Relaxed structures from a DFT study of these cases:
- the reaction Si-H* + SiMe3(NMe2) → Si-NMe2* + SiHMe3 (SiMe3(NMe2) = (dimethylamino)trimethylsilane) on Si(100)-(2×1), with one H on each dimer atom
- the reaction SiMe3(NMe2) → SiMe3* + NMe2* (opening one of the surface's Si-Si bonds; SiMe3(NMe2) = (dimethylamino)trimethylsilane) on Si(100)-(2×1), with one H on each dimer atom
- (dimethylamino)trimethylsilane adsorbed on Si(100)-(2×1), with one H on each dimer atom
- the reaction Si-H* + SiMe3(NMe2) → Si-SiMe3* + HNMe2 (SiMe3(NMe2) = (dimethylamino)trimethylsilane) on Si(100)-(2×1), with one H on each dimer atom

They can include metastable forms and reference structures, such as a clean host or a free molecule. Learned potentials proposed many of the starting structures, and made any amorphous part.

A slab (C2H29NSi56), relaxed in r2SCAN+rVV10 with the first 32 atoms held:
88
Lattice="10.8715 0 0 0 10.8715 0 0 0 30" pbc="T T F"
H 0.806 0.806 6.005
H 6.239 0.804 6
H 1.912 1.912 6.005
H 7.35 1.914 6
H 3.524 3.524 6.005
H 8.957 3.522 6
H 4.63 4.63 6.005
H 10.068 4.632 6
H 0.804 6.239 6
H 6.242 6.242 6.005
H 7.348 7.348 6.005
H 1.914 7.35 6
H 3.522 8.957 6
H 8.959 8.959 6.005
H 4.632 10.068 6
H 10.066 10.066 6.005
Si 0 0 6.928
Si 5.436 0 6.928
Si 2.718 2.718 6.928
Si 8.154 2.718 6.928
Si 0 5.436 6.928
Si 5.436 5.436 6.928
Si 2.718 8.154 6.928
Si 8.154 8.154 6.928
Si 4.077 1.359 8.287
Si 9.513 1.359 8.287
Si 1.359 4.077 8.287
Si 6.795 4.077 8.287
Si 4.077 6.795 8.287
Si 9.513 6.795 8.287
Si 1.359 9.513 8.287
Si 6.795 9.513 8.287
Si 8.131 0.024 9.645
Si 5.461 2.694 9.644
Si 10.848 2.74 9.644
Si 8.177 5.413 9.642
Si 2.695 5.459 9.643
Si 0.024 8.131 9.643
Si 5.413 8.178 9.643
Si 2.738 10.85 9.644
Si 1.352 1.355 10.922
Si 4.078 4.076 10.916
Si 6.795 6.796 10.917
Si 9.515 9.514 10.918
Si 6.797 1.361 11.087
Si 9.508 4.073 11.081
Si 1.36 6.795 11.083
Si 4.079 9.517 11.081
Si 10.863 0.001 12.246
Si 2.718 2.715 12.229
Si 5.437 5.436 12.232
Si 8.159 8.153 12.231
Si 5.439 0.001 12.486
Si 8.159 2.714 12.492
Si 10.869 5.43 12.475
Si 2.723 8.156 12.478
Si 4 1.437 13.727
Si 1.431 3.998 13.715
Si 6.719 4.153 13.727
Si 4.155 6.723 13.719
Si 9.44 6.864 13.718
Si 6.875 9.434 13.724
Si 1.29 9.585 13.721
Si 9.57 1.267 13.75
Si 2.209 0.507 14.942
Si 0.505 2.211 14.936
Si 4.913 3.242 14.937
Si 3.212 4.94 14.93
Si 7.649 5.944 14.943
Si 5.945 7.645 14.942
Si 10.385 8.641 14.934
Si 8.654 10.32 14.994
H 6.148 0.042 16.19
H 2.587 0.132 16.339
H 0.154 2.606 16.334
H 5.26 2.891 16.346
H 2.836 5.313 16.326
H 8.028 5.567 16.338
H 5.564 8.025 16.336
H 10.77 8.238 16.321
N 8.179 10.592 16.633
C 6.888 0.301 16.952
H 6.933 1.397 17.022
H 10.139 10.446 17.382
C 9.177 0.017 17.647
H 9.323 1.098 17.776
H 6.529 10.788 17.914
H 8.868 10.472 18.613

A slab (C5H39NSi57), relaxed in r2SCAN+rVV10 with the first 32 atoms held:
102
Lattice="10.8715 0 0 0 10.8715 0 0 0 30" pbc="T T F"
H 0.806 0.806 6.006
H 6.239 0.804 6
H 1.912 1.912 6.006
H 7.35 1.914 6
H 3.524 3.524 6.006
H 8.957 3.522 6
H 4.63 4.63 6.006
H 10.068 4.632 6
H 0.804 6.239 6
H 6.242 6.242 6.006
H 7.348 7.348 6.006
H 1.914 7.35 6
H 3.522 8.957 6
H 8.959 8.959 6.006
H 4.632 10.068 6
H 10.066 10.066 6.006
Si 0 0 6.928
Si 5.436 0 6.928
Si 2.718 2.718 6.928
Si 8.154 2.718 6.928
Si 0 5.436 6.928
Si 5.436 5.436 6.928
Si 2.718 8.154 6.928
Si 8.154 8.154 6.928
Si 4.077 1.359 8.287
Si 9.513 1.359 8.287
Si 1.359 4.077 8.287
Si 6.795 4.077 8.287
Si 4.077 6.795 8.287
Si 9.513 6.795 8.287
Si 1.359 9.513 8.287
Si 6.795 9.513 8.287
Si 2.73 0.004 9.641
Si 8.126 0.026 9.642
Si 5.459 2.696 9.649
Si 10.87 2.734 9.643
Si 8.159 5.419 9.644
Si 2.694 5.457 9.65
Si 0.028 8.125 9.643
Si 5.42 8.156 9.639
Si 4.076 4.075 10.932
Si 9.512 9.51 10.903
Si 1.39 1.395 10.97
Si 9.522 4.079 11.037
Si 6.76 6.76 10.961
Si 4.075 9.517 11.021
Si 6.796 1.365 11.089
Si 1.359 6.788 11.093
Si 0 0.004 12.217
Si 8.151 8.141 12.212
Si 2.759 2.766 12.33
Si 5.389 5.395 12.319
Si 8.187 2.745 12.448
Si 2.74 8.186 12.434
Si 5.414 10.842 12.439
Si 10.854 5.406 12.47
Si 9.591 1.288 13.701
Si 4.011 1.372 13.749
Si 4.118 6.774 13.74
Si 9.425 6.856 13.703
Si 6.873 9.439 13.681
Si 1.273 9.572 13.688
Si 1.415 4.034 13.792
Si 6.756 4.125 13.752
Si 2.184 0.462 14.939
H 6.794 1.37 14.893
Si 5.948 7.676 14.926
Si 10.344 8.658 14.898
Si 8.66 10.363 14.9
Si 0.499 2.191 14.954
Si 5.712 2.408 14.995
Si 7.642 5.956 14.954
H 1.411 6.725 14.996
Si 2.508 5.697 15.08
H 2.521 0.034 16.328
H 5.604 8.118 16.311
H 10.682 8.303 16.307
H 8.298 10.712 16.306
H 0.103 2.521 16.358
H 8.036 5.616 16.356
N 5.466 2.671 16.686
H 3.386 2.435 16.783
H 7.538 2.935 16.947
H 3.03 8.333 17.146
C 4.273 2.268 17.399
H 5.132 4.783 17.394
Si 2.869 5.859 17.419
C 6.663 2.608 17.514
H 4.29 1.208 17.692
H 1.408 7.875 17.668
H 5.21 6.488 17.849
C 2.468 7.655 17.793
H 6.857 1.589 17.876
H 0.619 5.023 18.034
C 4.636 5.567 17.967
H 1.786 3.705 18.126
H 4.163 2.866 18.31
C 1.641 4.767 18.326
H 6.561 3.27 18.382
H 2.747 7.879 18.827
H 4.659 5.296 19.027
H 1.73 4.925 19.405
